Relaxed surfaces of W15Sn2Bi3 (P4/mmm)

Miller indices refer to the conventional cell with roughly a = 3.2 Å, c = 38.5 Å. A slab's termination, or an adsorbate's site, needn't be the most stable one. Unless it was free, the lattice is the bulk crystal's, which may come from another functional.

A (001) slab (3 Bi, 2 Sn and 15 W atoms), relaxed in r2SCAN+rVV10 with the first 16 atoms held:
20
Lattice="3.1738 0 0 0 3.1738 0 0 0 49.7696" pbc="T T F"
Sn 0 0 13.816
W 1.587 1.587 15.655
W 0 0 17.125
W 1.587 1.587 18.737
W 0 0 20.277
W 1.587 1.587 21.87
W 0 0 23.436
W 1.587 1.587 25.019
W 0 0 26.592
W 1.587 1.587 28.166
W 0 0 29.748
W 1.587 1.587 31.315
W 0 0 32.908
W 1.587 1.587 34.447
W 0 0 36.06
W 1.587 1.587 37.529
Bi 0 0 7.385
Bi 0 0 10.749
Sn 0 0 39.323
Bi 0 0 42.26

A (112) slab (15 Bi, 10 Sn and 75 W atoms), relaxed in r2SCAN+rVV10 with the first 41 atoms held:
100
Lattice="4.4884 0 0 0 38.7059 0 0 0 27.7184" pbc="T T F"
W 0 0.782 11.615
W 2.244 2.354 11.798
Bi 0 21.964 11.828
W 0 3.91 11.98
W 2.244 5.492 12.164
Sn 0 24.975 12.18
W 0 7.021 12.343
W 2.244 26.802 12.393
W 2.244 8.623 12.53
W 0 28.261 12.563
W 0 10.082 12.7
W 2.244 29.863 12.75
Sn 2.244 11.909 12.914
W 0 31.392 12.929
W 2.244 32.974 13.114
Bi 2.244 14.92 13.265
W 0 34.53 13.295
W 2.244 36.102 13.479
Bi 2.244 18.312 13.661
W 0 37.665 13.661
W 2.244 0.522 13.844
W 0 2.094 14.027
Bi 2.244 21.704 14.057
W 2.244 3.65 14.209
W 0 5.232 14.394
Sn 2.244 24.715 14.409
W 2.244 6.761 14.572
W 0 26.542 14.622
W 0 8.363 14.759
W 2.244 28.001 14.792
W 2.244 9.822 14.929
W 0 29.603 14.979
Sn 0 11.649 15.143
W 2.244 31.132 15.158
W 0 32.714 15.343
Bi 0 14.66 15.494
W 2.244 34.27 15.524
W 0 35.842 15.708
Bi 0 18.052 15.89
W 2.244 37.405 15.89
W 0 0.262 16.073
Bi 0 23.231 6.933
Sn 0 26.224 7.147
W 2.244 27.6 8.039
W 0 28.984 8.158
W 2.244 30.495 8.37
W 0 32.005 8.558
W 2.244 33.555 8.74
Bi 2.244 22.588 8.92
W 0 35.082 8.925
W 2.244 36.639 9.105
W 0 38.199 9.297
W 2.244 1.057 9.469
W 0 2.615 9.654
W 2.244 4.162 9.827
Sn 2.244 25.382 9.795
Sn 0 11.689 9.938
W 0 5.725 10.008
W 0 27.136 10.087
W 2.244 7.257 10.183
W 0 8.791 10.364
W 2.244 28.62 10.366
W 0 30.19 10.532
W 2.244 10.227 10.564
W 2.244 31.715 10.724
W 0 33.279 10.895
Bi 0 15.115 11.085
W 2.244 34.827 11.08
W 0 36.384 11.254
W 2.244 37.939 11.442
Bi 0 18.11 11.503
W 2.244 1.806 16.245
W 0 3.35 16.427
W 2.244 4.914 16.594
Bi 0 21.872 16.692
W 0 6.433 16.784
W 2.244 26.408 16.753
W 2.244 8.018 16.973
W 0 27.821 16.977
W 2.244 29.359 17.138
W 0 9.498 17.216
Sn 0 24.899 17.333
W 0 30.892 17.314
W 2.244 32.462 17.494
Sn 2.244 11.238 17.607
Bi 2.244 19.787 17.61
W 0 34.007 17.668
Bi 2.244 14.198 17.798
W 2.244 35.571 17.852
W 0 37.134 18.026
W 2.244 38.697 18.221
W 0 1.545 18.401
W 2.244 3.077 18.582
W 0 4.621 18.765
W 2.244 6.134 18.947
Bi 0 17.784 19.019
W 0 7.64 19.135
W 2.244 9.033 19.343
Bi 0 14.93 19.825
Sn 0 10.238 20.377

A (112) slab (15 Bi, 10 Sn and 75 W atoms), relaxed in r2SCAN+rVV10 with the first 42 atoms held:
100
Lattice="4.4884 0 0 0 38.7059 0 0 0 27.3223" pbc="T T F"
Bi 0 18.572 11.432
W 2.244 37.925 11.432
W 0 0.782 11.615
W 2.244 2.354 11.798
Bi 0 21.964 11.828
W 0 3.91 11.98
W 2.244 5.492 12.164
Sn 0 24.975 12.18
W 0 7.021 12.343
W 2.244 26.802 12.393
W 2.244 8.623 12.53
W 0 28.261 12.563
W 0 10.082 12.7
W 2.244 29.863 12.75
Sn 2.244 11.909 12.914
W 0 31.392 12.929
W 2.244 32.974 13.114
Bi 2.244 14.92 13.265
W 0 34.53 13.295
W 2.244 36.102 13.479
Bi 2.244 18.312 13.661
W 0 37.665 13.661
W 2.244 0.522 13.844
W 0 2.094 14.027
Bi 2.244 21.704 14.057
W 2.244 3.65 14.209
W 0 5.232 14.394
Sn 2.244 24.715 14.409
W 2.244 6.761 14.572
W 0 26.542 14.622
W 0 8.363 14.759
W 2.244 28.001 14.792
W 2.244 9.822 14.929
W 0 29.603 14.979
Sn 0 11.649 15.143
W 2.244 31.132 15.158
W 0 32.714 15.343
Bi 0 14.66 15.494
W 2.244 34.27 15.524
W 0 35.842 15.708
Bi 0 18.052 15.89
W 2.244 37.405 15.89
Bi 0 23.663 6.17
Sn 0 26.497 6.951
W 2.244 27.719 7.977
Bi 2.244 23.001 8.089
W 0 29.084 8.153
W 2.244 30.564 8.363
W 0 32.061 8.559
W 2.244 33.592 8.737
W 0 35.11 8.922
W 2.244 36.653 9.097
W 0 38.212 9.291
W 2.244 1.061 9.467
W 0 2.621 9.654
Sn 2.244 25.49 9.724
W 2.244 4.163 9.828
W 0 5.732 10.007
Sn 0 11.737 9.991
W 0 27.18 10.032
Bi 2.244 20.582 10.076
W 2.244 7.263 10.184
W 0 8.807 10.361
W 2.244 28.642 10.352
W 0 30.218 10.541
W 2.244 10.232 10.57
W 2.244 31.731 10.727
W 0 33.296 10.9
Bi 0 15.336 11.133
W 2.244 34.834 11.08
W 0 36.389 11.254
W 0 0.235 16.069
W 2.244 1.79 16.242
Bi 0 21.288 16.19
W 0 3.328 16.422
W 2.244 4.893 16.595
W 0 6.406 16.782
W 2.244 26.391 16.753
W 2.244 7.982 16.971
W 0 27.817 16.961
W 2.244 29.361 17.138
Bi 2.244 16.042 17.247
W 0 9.444 17.291
Sn 0 24.886 17.331
W 0 30.892 17.315
W 2.244 32.461 17.494
Sn 2.244 11.134 17.599
W 0 34.003 17.668
W 2.244 35.563 17.856
W 0 37.118 18.031
W 2.244 38.677 18.226
W 0 1.514 18.401
W 2.244 3.032 18.586
W 0 4.563 18.763
W 2.244 6.06 18.959
W 0 7.54 19.169
Bi 2.244 13.623 19.233
W 2.244 8.905 19.345
Sn 0 10.127 20.371
Bi 0 12.96 21.152

A (111) slab (15 Bi, 10 Sn and 75 W atoms), relaxed in r2SCAN+rVV10 with the first 35 atoms held:
100
Lattice="4.4884 0 0 2.2442 38.5102 0 0 0 25.7429" pbc="T T F"
W 4.488 2.889 10.915
W 2.244 4.453 11.006
W 4.488 6.043 11.099
W 2.244 7.58 11.188
W 4.488 9.19 11.282
W 2.244 10.657 11.368
Sn 4.488 12.493 11.475
Bi 4.488 15.519 11.652
Bi 4.488 18.928 11.851
Bi 4.488 22.338 12.05
Sn 4.488 25.363 12.226
W 2.244 27.2 12.334
W 4.488 28.666 12.419
W 2.244 30.276 12.513
W 4.488 31.813 12.603
W 2.244 33.403 12.696
W 4.488 34.967 12.787
W 2.244 36.547 12.879
W 4.488 38.118 12.971
W 4.488 1.179 13.063
W 2.244 2.758 13.155
W 4.488 4.322 13.246
W 2.244 5.912 13.339
W 4.488 7.449 13.429
W 2.244 9.059 13.523
W 4.488 10.526 13.608
Sn 2.244 12.362 13.716
Bi 2.244 15.388 13.892
Bi 2.244 18.797 14.091
Bi 2.244 22.207 14.29
Sn 2.244 25.232 14.467
W 4.488 27.069 14.574
W 2.244 28.536 14.66
W 4.488 30.145 14.754
W 2.244 31.682 14.843
Sn 4.488 26.439 6.943
Bi 4.487 19.419 7.426
Bi 4.486 22.349 7.536
W 2.244 27.714 7.897
W 4.488 29.123 8.011
W 2.244 30.642 8.112
W 4.488 32.166 8.206
W 2.244 33.723 8.299
W 4.489 35.267 8.394
Sn 2.242 12.131 8.526
W 2.244 36.828 8.484
W 4.489 38.4 8.583
W 4.488 1.461 8.665
W 2.244 3.031 8.756
W 4.489 4.584 8.844
W 2.245 6.158 8.932
W 4.488 7.699 9.021
W 2.243 9.246 9.105
W 4.487 10.688 9.233
Bi 2.248 15.501 9.32
Bi 2.244 18.612 9.451
Bi 2.243 22.614 9.67
Sn 2.245 25.597 9.758
W 4.489 27.384 10.03
W 2.245 28.882 10.191
W 4.489 30.474 10.285
W 2.244 32.005 10.387
W 4.489 33.579 10.464
W 2.244 35.135 10.558
W 4.489 36.701 10.642
W 2.245 38.264 10.739
W 2.244 1.319 10.821
W 4.488 33.274 14.936
W 2.244 34.836 15.022
W 4.488 36.407 15.119
W 2.244 37.971 15.202
W 2.244 1.025 15.3
W 4.488 2.591 15.384
W 2.244 4.147 15.479
W 4.488 5.719 15.561
W 2.244 7.254 15.663
W 4.488 8.83 15.741
W 2.243 10.326 15.924
Sn 4.487 12.102 16.114
Bi 4.489 19.087 16.311
Bi 4.487 21.987 16.489
Bi 4.478 14.974 16.686
W 2.246 27.041 16.713
W 4.489 28.49 16.83
W 2.245 30.033 16.921
W 4.488 31.573 17.01
W 2.244 33.144 17.097
W 4.489 34.698 17.183
W 2.245 36.266 17.275
W 4.488 37.837 17.358
W 4.488 0.897 17.458
W 2.244 2.464 17.549
Sn 4.49 25.646 17.46
W 4.488 4.001 17.645
W 2.244 5.561 17.739
W 4.488 7.081 17.84
W 2.243 8.607 17.962
W 4.487 9.998 17.997
Sn 2.242 11.457 18.783
Bi 2.236 14.465 18.753

A (113) slab (15 Bi, 10 Sn and 75 W atoms), relaxed in r2SCAN+rVV10 with the first 53 atoms held:
100
Lattice="4.4884 0 0 2.2442 39.0298 0 0 0 29.0357" pbc="T T F"
W 2.244 8.164 11.73
Bi 4.488 21.524 11.791
W 2.244 34.373 11.763
W 4.488 9.612 11.983
W 4.488 35.931 12.036
Sn 2.244 11.423 12.301
Sn 4.488 24.509 12.314
W 2.244 37.481 12.307
W 2.244 0.002 12.579
W 2.244 26.321 12.631
Bi 2.244 14.409 12.823
W 4.488 1.56 12.852
W 4.488 27.769 12.885
W 2.244 3.103 13.122
W 2.244 29.357 13.163
W 4.488 4.672 13.397
Bi 2.244 17.773 13.413
W 4.488 30.873 13.428
W 2.244 6.189 13.662
W 2.244 32.442 13.703
W 4.488 7.777 13.94
Bi 2.244 21.137 14.002
W 4.488 33.985 13.973
W 2.244 9.224 14.194
W 2.244 35.544 14.246
Sn 4.488 11.036 14.511
Sn 2.244 24.122 14.525
W 4.488 37.094 14.518
W 4.488 25.934 14.842
W 2.244 38.644 14.789
Bi 4.488 14.022 15.034
W 2.244 1.173 15.062
W 2.244 27.381 15.095
W 4.488 2.716 15.333
W 4.488 28.97 15.373
W 2.244 4.285 15.607
Bi 4.488 17.386 15.623
W 2.244 30.486 15.639
W 4.488 5.802 15.873
W 4.488 32.055 15.914
W 2.244 7.39 16.151
Bi 4.488 20.75 16.212
W 2.244 33.598 16.184
W 4.488 8.837 16.404
W 4.488 35.157 16.457
Sn 2.244 10.649 16.722
Sn 4.488 23.735 16.735
W 2.244 36.707 16.728
W 4.488 38.257 17
W 2.244 25.547 17.052
Bi 2.244 13.635 17.245
W 4.488 0.786 17.273
W 4.488 26.994 17.306
Bi 4.494 23.038 7.011
Sn 4.488 26.022 7.364
W 2.245 27.358 8.325
W 4.488 28.731 8.524
W 2.245 30.226 8.82
Bi 2.249 22.29 8.977
W 4.489 31.723 9.093
W 2.244 33.254 9.36
W 4.489 34.776 9.634
Sn 2.246 25.047 9.947
W 2.244 36.317 9.907
W 4.488 37.871 10.192
W 4.489 26.783 10.35
W 4.489 0.39 10.455
W 2.245 1.957 10.735
W 2.245 28.247 10.706
W 4.488 3.492 10.996
W 4.489 29.802 10.966
W 2.244 31.311 11.242
W 2.244 5.075 11.27
Bi 4.488 18.271 11.425
W 4.489 6.599 11.523
W 4.489 32.859 11.501
W 2.244 2.298 17.534
W 2.245 28.557 17.511
Bi 2.239 18.446 17.557
W 4.488 3.846 17.793
W 4.49 30.082 17.765
W 2.244 31.666 18.039
W 2.244 5.353 18.067
W 4.488 6.911 18.331
Bi 4.499 15.775 18.331
W 4.488 33.201 18.302
W 2.244 34.768 18.58
W 2.244 8.372 18.697
W 4.487 36.315 18.845
Sn 4.488 10.103 19.089
W 2.244 37.868 19.129
W 2.244 0.378 19.401
W 4.488 1.898 19.675
W 2.244 3.426 19.941
W 4.488 4.923 20.214
Bi 4.489 12.797 20.303
W 2.243 6.413 20.511
W 4.488 7.785 20.716
Sn 2.244 9.075 21.715
Bi 2.245 12.013 22.229

A (110) slab (15 Bi, 10 Sn and 75 W atoms), relaxed in r2SCAN+rVV10:
100
Lattice="4.4884 0 0 0 38.4447 0 0 0 23.7168" pbc="T T F"
Sn 0 12.217 6.714
Sn 0 26.228 6.714
Bi 0 15.916 7.234
Bi 0 22.529 7.234
W 2.244 1.568 7.444
W 0 3.135 7.444
W 2.244 4.682 7.445
W 0 6.247 7.445
W 2.244 7.777 7.445
W 0 9.32 7.427
Bi 0 19.222 7.351
W 0 29.125 7.427
W 2.244 30.667 7.445
W 0 32.197 7.445
W 2.244 33.763 7.445
W 0 35.31 7.444
W 2.244 36.876 7.444
W 0 0 7.452
W 2.244 10.735 7.457
W 2.244 27.71 7.457
Bi 2.244 15.798 9.386
Bi 2.244 22.647 9.386
Sn 2.244 12.726 9.459
Bi 2.244 19.222 9.5
Sn 2.244 25.719 9.459
W 2.244 0 9.618
W 0 1.561 9.61
W 2.244 3.123 9.616
W 0 4.682 9.615
W 2.244 6.257 9.63
W 0 7.797 9.62
W 2.244 9.391 9.637
W 0 10.887 9.565
W 0 27.557 9.565
W 2.244 29.054 9.637
W 0 30.647 9.62
W 2.244 32.188 9.63
W 0 33.763 9.615
W 2.244 35.321 9.616
W 0 36.884 9.61
W 0 0 11.858
W 2.244 1.565 11.858
W 0 3.138 11.858
W 2.244 4.689 11.858
W 0 6.285 11.858
W 2.244 7.817 11.858
W 0 9.45 11.858
W 2.244 10.943 11.858
Sn 0 12.809 11.858
Bi 0 15.94 11.858
Bi 0 19.222 11.858
Bi 0 22.504 11.858
Sn 0 25.636 11.858
W 2.244 27.501 11.858
W 0 28.995 11.858
W 2.244 30.628 11.858
W 0 32.16 11.858
W 2.244 33.756 11.858
W 0 35.306 11.858
W 2.244 36.88 11.858
W 2.244 0 14.099
W 0 1.561 14.107
W 2.244 3.123 14.1
W 0 4.682 14.102
W 2.244 6.257 14.087
W 0 7.797 14.097
W 2.244 9.391 14.08
W 2.244 29.054 14.08
W 0 30.647 14.097
W 2.244 32.188 14.087
W 0 33.763 14.102
W 2.244 35.321 14.1
W 0 36.884 14.107
W 0 10.887 14.151
Bi 2.244 19.222 14.216
W 0 27.557 14.151
Sn 2.244 12.726 14.257
Bi 2.244 15.798 14.331
Bi 2.244 22.647 14.331
Sn 2.244 25.719 14.257
W 0 0 16.265
W 2.244 1.568 16.273
W 0 3.135 16.273
W 2.244 4.682 16.272
W 0 6.247 16.272
W 2.244 7.777 16.272
W 0 9.32 16.29
W 2.244 10.735 16.26
W 2.244 27.71 16.26
W 0 29.125 16.29
W 2.244 30.667 16.272
W 0 32.197 16.272
W 2.244 33.763 16.272
W 0 35.31 16.273
W 2.244 36.876 16.273
Bi 0 19.222 16.366
Bi 0 15.916 16.483
Bi 0 22.529 16.483
Sn 0 12.217 17.003
Sn 0 26.228 17.003

A (113) slab (15 Bi, 10 Sn and 75 W atoms), relaxed in r2SCAN+rVV10 with the first 58 atoms held:
100
Lattice="4.4884 0 0 2.2442 39.0298 0 0 0 29.6248" pbc="T T F"
W 2.244 8.164 11.73
Bi 4.488 21.524 11.791
W 2.244 34.373 11.763
W 4.488 9.612 11.983
W 4.488 35.931 12.036
Sn 2.244 11.423 12.301
Sn 4.488 24.509 12.314
W 2.244 37.481 12.307
W 2.244 0.002 12.579
W 2.244 26.321 12.631
Bi 2.244 14.409 12.823
W 4.488 1.56 12.852
W 4.488 27.769 12.885
W 2.244 3.103 13.122
W 2.244 29.357 13.163
W 4.488 4.672 13.397
Bi 2.244 17.773 13.413
W 4.488 30.873 13.428
W 2.244 6.189 13.662
W 2.244 32.442 13.703
W 4.488 7.777 13.94
Bi 2.244 21.137 14.002
W 4.488 33.985 13.973
W 2.244 9.224 14.194
W 2.244 35.544 14.246
Sn 4.488 11.036 14.511
Sn 2.244 24.122 14.525
W 4.488 37.094 14.518
W 4.488 25.934 14.842
W 2.244 38.644 14.789
Bi 4.488 14.022 15.034
W 2.244 1.173 15.062
W 2.244 27.381 15.095
W 4.488 2.716 15.333
W 4.488 28.97 15.373
W 2.244 4.285 15.607
Bi 4.488 17.386 15.623
W 2.244 30.486 15.639
W 4.488 5.802 15.873
W 4.488 32.055 15.914
W 2.244 7.39 16.151
Bi 4.488 20.75 16.212
W 2.244 33.598 16.184
W 4.488 8.837 16.404
W 4.488 35.157 16.457
Sn 2.244 10.649 16.722
Sn 4.488 23.735 16.735
W 2.244 36.707 16.728
W 4.488 38.257 17
W 2.244 25.547 17.052
Bi 2.244 13.635 17.245
W 4.488 0.786 17.273
W 4.488 26.994 17.306
W 2.244 2.329 17.543
W 2.244 28.583 17.584
W 4.488 3.898 17.818
Bi 2.244 16.999 17.834
W 4.488 30.099 17.85
Bi 4.491 23.013 7.077
Sn 4.488 25.994 7.383
W 2.244 27.348 8.333
W 4.488 28.723 8.527
W 2.245 30.223 8.819
Bi 2.248 22.28 9.084
W 4.489 31.72 9.092
W 2.244 33.254 9.36
W 4.489 34.776 9.635
W 2.244 36.318 9.906
Sn 2.245 25.051 9.961
W 4.488 37.871 10.191
W 4.488 26.78 10.359
W 4.488 0.391 10.455
W 2.245 1.958 10.734
W 2.244 28.246 10.71
W 4.488 3.494 10.998
W 4.488 29.801 10.964
W 2.244 31.309 11.24
W 2.243 5.077 11.269
W 4.489 6.601 11.522
W 4.489 32.858 11.5
W 2.245 5.368 18.077
W 2.244 31.675 18.051
W 4.488 33.201 18.309
W 4.489 6.937 18.352
W 2.244 34.768 18.581
W 2.245 8.369 18.667
W 4.489 36.317 18.846
Sn 4.49 10.068 19.089
W 2.244 37.876 19.128
W 2.244 0.387 19.397
Bi 4.489 13.025 19.533
W 4.489 1.914 19.673
Bi 4.489 16.185 19.905
W 2.244 3.445 19.954
W 4.488 4.954 20.229
W 2.245 6.451 20.498
W 4.488 7.841 20.776
Bi 2.246 12.908 21.723
Sn 2.244 8.972 21.897
Bi 2.245 15.811 22.072

A (104) slab (12 Bi, 8 Sn and 60 W atoms), relaxed in r2SCAN+rVV10 with the first 27 atoms held:
80
Lattice="3.1738 0 0 0 40.4866 0 0 0 25.8838" pbc="T T F"
W 0 4.007 11.408
W 1.587 8.893 11.35
Bi 0 14.015 11.37
Sn 0 24.374 11.449
W 1.587 39.493 11.428
W 1.587 29.545 11.485
W 0 34.504 11.452
W 1.587 1.996 12.415
W 0 7 12.396
Bi 0 17.258 12.441
W 0 37.501 12.441
W 0 27.516 12.486
W 1.587 32.519 12.467
W 0 0.011 13.431
W 1.587 4.971 13.397
Sn 0 10.142 13.434
Bi 0 20.501 13.512
W 1.587 25.623 13.532
W 0 30.509 13.475
W 1.587 35.509 13.455
W 0 3.011 14.422
W 1.587 7.897 14.364
Bi 0 13.02 14.384
W 1.587 38.498 14.442
Sn 0 23.379 14.463
W 1.587 28.549 14.499
W 0 33.509 14.465
Sn 0 11.799 7.268
Bi 0 22.902 7.383
W 1.587 6.935 7.515
W 1.587 28.123 7.542
W 0 1.922 7.611
W 0 32.527 7.628
W 1.587 37.426 7.636
W 1.587 9.523 8.156
Sn 0 25.784 8.181
W 1.587 0.031 8.427
W 0 4.997 8.402
Bi 0 14.856 8.379
W 1.587 30.604 8.43
W 0 35.549 8.452
W 1.587 2.994 9.387
W 0 7.903 9.428
W 0 38.509 9.424
Bi 0 17.958 9.507
W 0 28.565 9.518
W 1.587 33.528 9.45
Bi 0 21.665 10.117
Sn 0 11.039 10.235
W 0 1 10.439
W 1.587 5.932 10.386
W 1.587 26.587 10.481
W 0 31.524 10.487
W 1.587 36.499 10.46
W 1.587 0.985 15.412
W 0 5.982 15.4
W 0 36.501 15.43
W 0 26.585 15.465
W 1.587 31.541 15.459
Bi 0 16.682 15.814
W 1.587 3.91 16.417
W 0 39.465 16.442
Bi 0 19.792 16.475
W 0 29.541 16.493
W 1.587 34.507 16.474
Sn 0 8.998 16.627
W 1.587 24.668 16.556
Bi 0 12.032 17.298
W 0 1.903 17.419
W 1.587 6.718 17.43
W 1.587 37.462 17.446
W 1.587 27.602 17.505
W 0 32.489 17.468
Sn 0 22.696 18.061
W 1.587 0.025 18.246
W 0 4.931 18.249
W 0 25.652 18.279
W 1.587 30.62 18.297
W 0 35.577 18.257
Bi 0 15.125 18.374

A (103) slab (12 Bi, 8 Sn and 60 W atoms), relaxed in r2SCAN+rVV10 with the first 29 atoms held:
80
Lattice="3.1738 0 0 0 39.6062 0 0 0 26.9897" pbc="T T F"
Sn 0 10.113 11.53
Sn 0 23.39 11.549
W 0 36.554 11.54
W 1.587 4.954 11.888
W 1.587 31.589 11.945
W 0 0.012 12.298
Bi 0 13.055 12.259
W 0 26.601 12.344
W 1.587 7.946 12.628
W 1.587 34.645 12.702
W 0 3.078 13.058
Bi 0 16.37 13.08
W 0 29.661 13.102
W 1.587 24.794 13.531
W 1.587 37.7 13.458
W 0 6.138 13.816
Bi 0 19.685 13.901
W 0 32.728 13.862
W 1.587 1.151 14.215
W 1.587 27.785 14.272
Sn 0 9.35 14.611
Sn 0 22.627 14.63
W 0 35.791 14.62
W 1.587 4.191 14.968
W 1.587 30.826 15.025
Bi 0 12.292 15.34
W 0 25.838 15.425
W 0 38.855 15.379
W 1.587 7.183 15.709
W 1.587 26.87 7.405
Bi 0 21.615 7.61
W 0 7.558 7.899
W 0 34.159 7.904
Sn 0 10.58 7.979
W 1.587 2.607 8.248
Sn 0 24.559 8.183
W 1.587 29.286 8.17
W 0 37.316 8.635
W 1.587 5.673 8.815
W 1.587 32.396 8.88
W 0 0.81 9.22
Bi 0 13.716 9.22
W 0 27.437 9.346
W 1.587 8.664 9.536
W 1.587 35.427 9.588
W 0 3.813 9.974
Bi 0 16.767 10.047
W 0 30.462 10.02
W 1.587 38.467 10.347
Bi 0 20.607 10.43
W 1.587 25.528 10.432
W 0 6.837 10.772
W 0 33.494 10.808
W 1.587 1.897 11.156
W 1.587 28.573 11.228
W 1.587 33.889 15.73
W 0 2.301 16.107
W 0 28.917 16.161
Bi 0 15.969 16.455
W 1.587 36.949 16.515
W 1.587 24.025 16.685
W 0 5.323 16.86
Bi 0 19.128 16.894
W 0 31.976 16.952
W 1.587 0.378 17.303
W 1.587 27.041 17.377
W 0 35.01 17.709
Sn 0 8.204 18.002
W 1.587 3.372 18.091
W 1.587 30.058 18.093
Bi 0 11.515 18.333
Sn 0 22.152 18.309
W 0 25.127 18.332
W 0 38.05 18.446
W 1.587 33.138 18.668
W 1.587 5.898 18.797
W 0 1.522 19.036
Bi 0 14.526 19.146
W 0 28.252 19.07
W 1.587 36.264 19.401
